Relaxed structures from a DFT study of SiMe3Cl adsorbed on diamond(100)-(2×1), with one H on each dimer atom

They can include metastable forms and reference structures, such as a clean host or a free molecule. Learned potentials proposed many of the starting structures, and made any amorphous part.

A slab (C131ClH41Si), relaxed in r2SCAN+rVV10 with the first 64 atoms held:
174
Lattice="10.0616 0 0 0 10.0616 0 0 0 29" pbc="T T F"
H 0 0.053 5.001
H 2.515 0.054 5
H 5.031 0.055 5
H 7.546 0.054 5
H 0 2.539 5.028
H 2.516 2.54 5.028
H 5.031 2.541 5.029
H 7.546 2.54 5.028
H 0 5.085 5
H 2.516 5.085 5
H 5.031 5.085 5.001
H 7.546 5.085 5
H 0 7.57 5.028
H 2.517 7.57 5.029
H 5.031 7.57 5.028
H 7.545 7.57 5.029
C 0 0.473 6.012
C 2.515 0.473 6.011
C 5.031 0.474 6.012
C 7.546 0.473 6.011
C 0 2.096 6.029
C 2.515 2.097 6.029
C 5.031 2.097 6.03
C 7.546 2.097 6.029
C 0 5.504 6.012
C 2.515 5.504 6.012
C 5.031 5.504 6.012
C 7.546 5.504 6.012
C 0 7.127 6.03
C 2.516 7.127 6.03
C 5.031 7.127 6.029
C 7.546 7.127 6.03
C 1.258 0.11 6.818
C 3.773 0.11 6.818
C 6.288 0.11 6.818
C 8.804 0.11 6.818
C 1.258 2.446 6.843
C 3.773 2.446 6.844
C 6.289 2.446 6.844
C 8.804 2.446 6.843
C 1.258 5.141 6.818
C 3.773 5.141 6.819
C 6.288 5.141 6.819
C 8.804 5.141 6.818
C 1.258 7.477 6.843
C 3.774 7.477 6.843
C 6.288 7.477 6.843
C 8.804 7.477 6.843
C 1.258 3.808 7.638
C 3.773 3.808 7.638
C 6.289 3.808 7.638
C 8.804 3.808 7.638
C 1.258 8.839 7.638
C 3.773 8.839 7.638
C 6.288 8.839 7.638
C 8.804 8.839 7.638
C 1.258 1.258 7.823
C 3.773 1.258 7.823
C 6.288 1.258 7.823
C 8.804 1.258 7.823
C 1.258 6.289 7.823
C 3.773 6.289 7.824
C 6.288 6.289 7.824
C 8.804 6.289 7.823
C 0 3.809 8.563
C 2.515 3.809 8.563
C 5.031 3.809 8.563
C 7.546 3.809 8.563
C 0 8.839 8.563
C 2.515 8.839 8.563
C 5.031 8.839 8.563
C 7.546 8.839 8.563
C 0 1.261 8.675
C 2.515 1.261 8.675
C 5.031 1.261 8.675
C 7.546 1.261 8.675
C 0 6.292 8.675
C 2.515 6.292 8.675
C 5.031 6.292 8.675
C 7.546 6.292 8.675
C 0 2.556 9.456
C 2.515 2.556 9.457
C 5.031 2.556 9.456
C 7.546 2.556 9.456
C 0 7.587 9.457
C 2.515 7.587 9.457
C 5.031 7.587 9.457
C 7.546 7.587 9.457
C 0 0.008 9.568
C 2.515 0.008 9.569
C 5.031 0.008 9.569
C 7.546 0.008 9.568
C 0 5.039 9.569
C 2.515 5.039 9.569
C 5.031 5.039 9.569
C 7.546 5.039 9.569
C 1.258 2.558 10.308
C 3.773 2.559 10.308
C 6.289 2.558 10.307
C 8.804 2.558 10.307
C 1.258 7.589 10.308
C 3.773 7.589 10.308
C 6.288 7.589 10.309
C 8.804 7.589 10.309
C 1.258 0.008 10.494
C 3.773 0.009 10.494
C 6.288 0.009 10.494
C 8.804 0.009 10.494
C 1.258 5.04 10.494
C 3.773 5.04 10.494
C 6.289 5.04 10.494
C 8.804 5.04 10.494
C 1.258 1.371 11.288
C 3.773 1.371 11.289
C 6.289 1.371 11.288
C 8.803 1.371 11.287
C 1.258 3.707 11.313
C 3.773 3.707 11.313
C 6.289 3.707 11.312
C 8.804 3.707 11.313
C 1.258 6.402 11.289
C 3.773 6.402 11.289
C 6.288 6.402 11.29
C 8.804 6.402 11.29
C 1.258 8.737 11.313
C 3.773 8.738 11.313
C 6.288 8.738 11.314
C 8.804 8.738 11.313
C -0.001 1.72 12.1
C 2.515 1.721 12.102
C 5.032 1.721 12.101
C 7.546 1.721 12.102
C 0 3.344 12.12
C 2.515 3.345 12.12
C 5.031 3.345 12.119
C 7.546 3.344 12.119
C 0.001 6.752 12.104
C 2.515 6.751 12.103
C 5.03 6.752 12.103
C 7.546 6.752 12.103
C 0 8.375 12.12
C 2.515 8.374 12.12
C 5.031 8.375 12.12
C 7.546 8.375 12.12
H 2.516 1.274 13.103
H 5.035 1.275 13.102
H 7.547 1.28 13.104
H 10.055 1.271 13.098
H 0 3.768 13.13
H 2.514 3.772 13.129
H 5.034 3.77 13.127
H 7.546 3.764 13.13
H 0.003 6.311 13.106
H 2.516 6.309 13.103
H 5.027 6.312 13.106
H 7.547 6.311 13.106
H 0.001 8.794 13.132
H 2.515 8.793 13.132
H 5.03 8.794 13.132
H 7.546 8.794 13.131
H 0.93 2.299 14.828
H 3.982 2.48 14.804
Cl 2.251 5.203 15.76
C 0.941 2.314 15.92
C 3.997 2.542 15.893
H 4.861 3.143 16.185
H 0.977 1.279 16.27
H 4.138 1.531 16.285
H 0.002 2.758 16.258
Si 2.411 3.269 16.532
C 2.423 3.423 18.385
H 1.507 3.892 18.747
H 3.267 4.027 18.724
H 2.505 2.437 18.849

A slab (C131ClH41Si), relaxed in r2SCAN+rVV10 with the first 64 atoms held:
174
Lattice="10.0616 0 0 0 10.0616 0 0 0 29" pbc="T T F"
H 0 0.053 5.001
H 2.515 0.054 5
H 5.031 0.055 5
H 7.546 0.054 5
H 0 2.539 5.028
H 2.516 2.54 5.028
H 5.031 2.541 5.029
H 7.546 2.54 5.028
H 0 5.085 5
H 2.516 5.085 5
H 5.031 5.085 5.001
H 7.546 5.085 5
H 0 7.57 5.028
H 2.517 7.57 5.029
H 5.031 7.57 5.028
H 7.545 7.57 5.029
C 0 0.473 6.012
C 2.515 0.473 6.011
C 5.031 0.474 6.012
C 7.546 0.473 6.011
C 0 2.096 6.029
C 2.515 2.097 6.029
C 5.031 2.097 6.03
C 7.546 2.097 6.029
C 0 5.504 6.012
C 2.515 5.504 6.012
C 5.031 5.504 6.012
C 7.546 5.504 6.012
C 0 7.127 6.03
C 2.516 7.127 6.03
C 5.031 7.127 6.029
C 7.546 7.127 6.03
C 1.258 0.11 6.818
C 3.773 0.11 6.818
C 6.288 0.11 6.818
C 8.804 0.11 6.818
C 1.258 2.446 6.843
C 3.773 2.446 6.844
C 6.289 2.446 6.844
C 8.804 2.446 6.843
C 1.258 5.141 6.818
C 3.773 5.141 6.819
C 6.288 5.141 6.819
C 8.804 5.141 6.818
C 1.258 7.477 6.843
C 3.774 7.477 6.843
C 6.288 7.477 6.843
C 8.804 7.477 6.843
C 1.258 3.808 7.638
C 3.773 3.808 7.638
C 6.289 3.808 7.638
C 8.804 3.808 7.638
C 1.258 8.839 7.638
C 3.773 8.839 7.638
C 6.288 8.839 7.638
C 8.804 8.839 7.638
C 1.258 1.258 7.823
C 3.773 1.258 7.823
C 6.288 1.258 7.823
C 8.804 1.258 7.823
C 1.258 6.289 7.823
C 3.773 6.289 7.824
C 6.288 6.289 7.824
C 8.804 6.289 7.823
C 0 3.809 8.563
C 2.515 3.809 8.563
C 5.031 3.809 8.563
C 7.546 3.809 8.563
C 0 8.839 8.563
C 2.515 8.839 8.563
C 5.031 8.839 8.563
C 7.546 8.839 8.563
C 0 1.261 8.675
C 2.515 1.261 8.675
C 5.031 1.261 8.675
C 7.546 1.261 8.675
C 0 6.292 8.675
C 2.515 6.292 8.675
C 5.031 6.292 8.675
C 7.546 6.292 8.675
C 0 2.555 9.456
C 2.515 2.556 9.457
C 5.031 2.556 9.456
C 7.546 2.556 9.456
C 0 7.587 9.457
C 2.515 7.587 9.457
C 5.031 7.587 9.457
C 7.546 7.587 9.457
C 0 0.008 9.569
C 2.515 0.008 9.569
C 5.031 0.008 9.569
C 7.546 0.008 9.569
C 0 5.039 9.569
C 2.515 5.039 9.569
C 5.031 5.039 9.569
C 7.546 5.039 9.569
C 1.258 2.558 10.308
C 3.773 2.558 10.308
C 6.289 2.558 10.308
C 8.804 2.558 10.307
C 1.258 7.589 10.309
C 3.773 7.589 10.308
C 6.289 7.589 10.308
C 8.804 7.589 10.309
C 1.258 0.009 10.494
C 3.773 0.008 10.494
C 6.289 0.009 10.494
C 8.804 0.009 10.494
C 1.258 5.04 10.494
C 3.773 5.04 10.495
C 6.288 5.04 10.494
C 8.804 5.04 10.494
C 1.257 1.371 11.288
C 3.773 1.371 11.289
C 6.289 1.371 11.288
C 8.804 1.371 11.289
C 1.258 3.707 11.313
C 3.773 3.707 11.313
C 6.289 3.707 11.312
C 8.805 3.707 11.311
C 1.258 6.402 11.29
C 3.773 6.402 11.29
C 6.288 6.402 11.29
C 8.804 6.402 11.29
C 1.258 8.738 11.314
C 3.773 8.737 11.313
C 6.288 8.738 11.313
C 8.803 8.738 11.314
C 0 1.721 12.102
C 2.515 1.72 12.101
C 5.032 1.72 12.102
C 7.547 1.722 12.103
C 0 3.344 12.119
C 2.515 3.343 12.119
C 5.031 3.343 12.119
C 7.547 3.345 12.116
C 0 6.752 12.103
C 2.516 6.753 12.103
C 5.031 6.753 12.103
C 7.546 6.753 12.103
C 0 8.375 12.12
C 2.516 8.376 12.12
C 5.03 8.376 12.12
C 7.546 8.376 12.121
H 0 1.28 13.105
H 2.512 1.273 13.101
H 5.036 1.269 13.101
H 7.545 1.276 13.104
H -0.001 3.764 13.13
H 2.513 3.766 13.13
H 5.031 3.769 13.13
H 7.553 3.774 13.123
H 0 6.312 13.105
H 2.516 6.312 13.106
H 5.031 6.314 13.106
H 7.546 6.312 13.106
H -0.001 8.794 13.131
H 2.519 8.795 13.132
H 5.03 8.796 13.129
H 7.543 8.795 13.132
H 3.692 2.362 14.798
H 6.7 2.79 14.851
Cl 5.658 9.819 15.724
C 3.667 2.245 15.883
C 6.69 2.749 15.941
H 2.864 1.546 16.129
H 7.663 2.382 16.272
H 3.418 3.216 16.32
H 6.562 3.768 16.316
Si 5.309 1.654 16.523
C 5.295 1.471 18.374
H 4.504 0.792 18.697
H 6.247 1.079 18.738
H 5.125 2.441 18.849

A slab (C131ClH41Si), relaxed in r2SCAN+rVV10 with the first 64 atoms held:
174
Lattice="10.0616 0 0 0 10.0616 0 0 0 29" pbc="T T F"
H 0 0.053 5.001
H 2.515 0.054 5
H 5.031 0.055 5
H 7.546 0.054 5
H 0 2.539 5.028
H 2.516 2.54 5.028
H 5.031 2.541 5.029
H 7.546 2.54 5.028
H 0 5.085 5
H 2.516 5.085 5
H 5.031 5.085 5.001
H 7.546 5.085 5
H 0 7.57 5.028
H 2.517 7.57 5.029
H 5.031 7.57 5.028
H 7.545 7.57 5.029
C 0 0.473 6.012
C 2.515 0.473 6.011
C 5.031 0.474 6.012
C 7.546 0.473 6.011
C 0 2.096 6.029
C 2.515 2.097 6.029
C 5.031 2.097 6.03
C 7.546 2.097 6.029
C 0 5.504 6.012
C 2.515 5.504 6.012
C 5.031 5.504 6.012
C 7.546 5.504 6.012
C 0 7.127 6.03
C 2.516 7.127 6.03
C 5.031 7.127 6.029
C 7.546 7.127 6.03
C 1.258 0.11 6.818
C 3.773 0.11 6.818
C 6.288 0.11 6.818
C 8.804 0.11 6.818
C 1.258 2.446 6.843
C 3.773 2.446 6.844
C 6.289 2.446 6.844
C 8.804 2.446 6.843
C 1.258 5.141 6.818
C 3.773 5.141 6.819
C 6.288 5.141 6.819
C 8.804 5.141 6.818
C 1.258 7.477 6.843
C 3.774 7.477 6.843
C 6.288 7.477 6.843
C 8.804 7.477 6.843
C 1.258 3.808 7.638
C 3.773 3.808 7.638
C 6.289 3.808 7.638
C 8.804 3.808 7.638
C 1.258 8.839 7.638
C 3.773 8.839 7.638
C 6.288 8.839 7.638
C 8.804 8.839 7.638
C 1.258 1.258 7.823
C 3.773 1.258 7.823
C 6.288 1.258 7.823
C 8.804 1.258 7.823
C 1.258 6.289 7.823
C 3.773 6.289 7.824
C 6.288 6.289 7.824
C 8.804 6.289 7.823
C 0 3.808 8.563
C 2.515 3.808 8.563
C 5.031 3.808 8.563
C 7.546 3.809 8.563
C 0 8.839 8.563
C 2.515 8.839 8.563
C 5.031 8.839 8.563
C 7.546 8.839 8.563
C 0 1.261 8.675
C 2.515 1.261 8.675
C 5.031 1.261 8.675
C 7.546 1.261 8.675
C 0 6.292 8.675
C 2.515 6.292 8.675
C 5.031 6.292 8.675
C 7.546 6.292 8.675
C 0 2.556 9.457
C 2.515 2.556 9.457
C 5.031 2.556 9.457
C 7.546 2.555 9.457
C 0 7.587 9.456
C 2.515 7.586 9.456
C 5.031 7.587 9.457
C 7.546 7.587 9.456
C 0 0.009 9.569
C 2.515 0.009 9.569
C 5.031 0.009 9.569
C 7.546 0.009 9.569
C 0 5.039 9.569
C 2.515 5.039 9.569
C 5.031 5.039 9.569
C 7.546 5.039 9.569
C 1.258 2.558 10.309
C 3.773 2.558 10.309
C 6.288 2.558 10.308
C 8.804 2.558 10.308
C 1.258 7.589 10.307
C 3.773 7.589 10.308
C 6.289 7.589 10.308
C 8.804 7.589 10.308
C 1.258 0.009 10.494
C 3.773 0.009 10.494
C 6.289 0.009 10.494
C 8.804 0.009 10.494
C 1.258 5.04 10.494
C 3.773 5.04 10.494
C 6.289 5.039 10.494
C 8.804 5.039 10.494
C 1.258 1.371 11.29
C 3.773 1.371 11.29
C 6.289 1.371 11.289
C 8.804 1.371 11.289
C 1.257 3.707 11.314
C 3.773 3.707 11.314
C 6.289 3.707 11.313
C 8.804 3.707 11.313
C 1.258 6.402 11.288
C 3.773 6.402 11.289
C 6.289 6.402 11.289
C 8.804 6.402 11.289
C 1.258 8.738 11.312
C 3.773 8.738 11.312
C 6.288 8.738 11.312
C 8.804 8.738 11.312
C 0 1.722 12.103
C 2.515 1.722 12.103
C 5.031 1.722 12.103
C 7.546 1.722 12.103
C -0.001 3.345 12.12
C 2.515 3.344 12.12
C 5.032 3.345 12.12
C 7.546 3.345 12.12
C 0.001 6.752 12.102
C 2.515 6.752 12.102
C 5.031 6.752 12.102
C 7.546 6.751 12.103
C 0.001 8.375 12.118
C 2.515 8.375 12.119
C 5.03 8.376 12.118
C 7.546 8.375 12.119
H -0.001 1.281 13.105
H 2.515 1.281 13.105
H 5.032 1.281 13.106
H 7.546 1.282 13.106
H 2.515 3.764 13.131
H 5.035 3.764 13.132
H 7.546 3.765 13.129
H 10.058 3.764 13.132
H 0.002 6.304 13.101
H 2.515 6.311 13.105
H 5.03 6.306 13.103
H 7.546 6.302 13.102
H 0.005 8.801 13.127
H 2.515 8.795 13.13
H 5.026 8.802 13.127
H 7.547 8.801 13.129
H 6.028 7.65 14.811
H 9.087 7.587 14.796
Cl 7.486 4.819 15.8
C 6.033 7.642 15.902
C 9.099 7.559 15.887
H 9.989 7.009 16.2
H 5.118 7.153 16.24
H 9.188 8.587 16.248
H 6.013 8.68 16.245
Si 7.547 6.772 16.536
C 7.556 6.655 18.391
H 8.428 6.102 18.745
H 6.662 6.15 18.759
H 7.587 7.654 18.835

A slab (C131ClH41Si), relaxed in r2SCAN+rVV10 with the first 64 atoms held:
174
Lattice="10.0616 0 0 0 10.0616 0 0 0 29" pbc="T T F"
H 0 0.053 5.001
H 2.515 0.054 5
H 5.031 0.055 5
H 7.546 0.054 5
H 0 2.539 5.028
H 2.516 2.54 5.028
H 5.031 2.541 5.029
H 7.546 2.54 5.028
H 0 5.085 5
H 2.516 5.085 5
H 5.031 5.085 5.001
H 7.546 5.085 5
H 0 7.57 5.028
H 2.517 7.57 5.029
H 5.031 7.57 5.028
H 7.545 7.57 5.029
C 0 0.473 6.012
C 2.515 0.473 6.011
C 5.031 0.474 6.012
C 7.546 0.473 6.011
C 0 2.096 6.029
C 2.515 2.097 6.029
C 5.031 2.097 6.03
C 7.546 2.097 6.029
C 0 5.504 6.012
C 2.515 5.504 6.012
C 5.031 5.504 6.012
C 7.546 5.504 6.012
C 0 7.127 6.03
C 2.516 7.127 6.03
C 5.031 7.127 6.029
C 7.546 7.127 6.03
C 1.258 0.11 6.818
C 3.773 0.11 6.818
C 6.288 0.11 6.818
C 8.804 0.11 6.818
C 1.258 2.446 6.843
C 3.773 2.446 6.844
C 6.289 2.446 6.844
C 8.804 2.446 6.843
C 1.258 5.141 6.818
C 3.773 5.141 6.819
C 6.288 5.141 6.819
C 8.804 5.141 6.818
C 1.258 7.477 6.843
C 3.774 7.477 6.843
C 6.288 7.477 6.843
C 8.804 7.477 6.843
C 1.258 3.808 7.638
C 3.773 3.808 7.638
C 6.289 3.808 7.638
C 8.804 3.808 7.638
C 1.258 8.839 7.638
C 3.773 8.839 7.638
C 6.288 8.839 7.638
C 8.804 8.839 7.638
C 1.258 1.258 7.823
C 3.773 1.258 7.823
C 6.288 1.258 7.823
C 8.804 1.258 7.823
C 1.258 6.289 7.823
C 3.773 6.289 7.824
C 6.288 6.289 7.824
C 8.804 6.289 7.823
C 0 3.808 8.563
C 2.515 3.809 8.563
C 5.031 3.808 8.563
C 7.546 3.808 8.563
C 0 8.839 8.563
C 2.515 8.839 8.563
C 5.031 8.84 8.563
C 7.546 8.839 8.563
C 0 1.261 8.675
C 2.515 1.261 8.675
C 5.031 1.261 8.675
C 7.546 1.261 8.675
C 0 6.292 8.675
C 2.515 6.292 8.675
C 5.03 6.292 8.675
C 7.546 6.292 8.675
C 0 2.555 9.457
C 2.515 2.556 9.457
C 5.031 2.556 9.457
C 7.546 2.556 9.457
C 0 7.587 9.456
C 2.515 7.587 9.457
C 5.03 7.587 9.457
C 7.546 7.587 9.456
C 0 0.009 9.569
C 2.515 0.008 9.569
C 5.031 0.008 9.569
C 7.546 0.008 9.568
C 0 5.039 9.569
C 2.515 5.039 9.569
C 5.031 5.039 9.569
C 7.546 5.039 9.569
C 1.258 2.558 10.309
C 3.773 2.558 10.308
C 6.288 2.558 10.308
C 8.804 2.558 10.309
C 1.258 7.589 10.308
C 3.773 7.589 10.309
C 6.288 7.589 10.308
C 8.804 7.589 10.307
C 1.258 0.009 10.494
C 3.773 0.009 10.494
C 6.288 0.009 10.493
C 8.804 0.009 10.494
C 1.258 5.04 10.494
C 3.773 5.039 10.495
C 6.288 5.039 10.494
C 8.804 5.039 10.494
C 1.258 1.371 11.29
C 3.773 1.371 11.288
C 6.288 1.371 11.288
C 8.803 1.371 11.29
C 1.258 3.707 11.314
C 3.773 3.707 11.313
C 6.288 3.706 11.313
C 8.804 3.707 11.314
C 1.258 6.402 11.289
C 3.773 6.402 11.29
C 6.288 6.402 11.289
C 8.804 6.402 11.288
C 1.258 8.738 11.313
C 3.773 8.738 11.313
C 6.288 8.738 11.312
C 8.804 8.738 11.312
C 0 1.721 12.103
C 2.516 1.721 12.103
C 5.03 1.72 12.102
C 7.545 1.721 12.103
C 0 3.344 12.12
C 2.516 3.344 12.12
C 5.031 3.343 12.12
C 7.546 3.344 12.12
C 0 6.752 12.102
C 2.516 6.753 12.103
C 5.031 6.753 12.103
C 7.547 6.752 12.101
C 0 8.375 12.119
C 2.516 8.376 12.12
C 5.031 8.376 12.12
C 7.546 8.375 12.116
H 0.002 1.281 13.106
H 2.518 1.28 13.105
H 5.032 1.279 13.102
H 7.539 1.284 13.107
H 0 3.763 13.131
H 2.516 3.763 13.132
H 5.031 3.76 13.132
H 7.545 3.762 13.132
H -0.001 6.311 13.105
H 2.516 6.311 13.105
H 5.03 6.309 13.105
H 7.549 6.306 13.101
H 0.004 8.794 13.13
H 2.517 8.796 13.131
H 5.03 8.801 13.13
H 7.542 8.8 13.125
H 8.673 9.898 14.744
H 6.528 7.551 14.804
Cl 5.581 0.513 15.793
C 8.678 9.866 15.835
C 6.608 7.571 15.892
H 9.489 9.201 16.146
H 8.905 0.809 16.198
H 7.369 6.845 16.188
H 5.65 7.246 16.305
Si 7.048 9.271 16.502
C 7.007 9.357 18.359
H 7.211 0.308 18.71
H 6.032 9.055 18.745
H 7.761 8.692 18.788
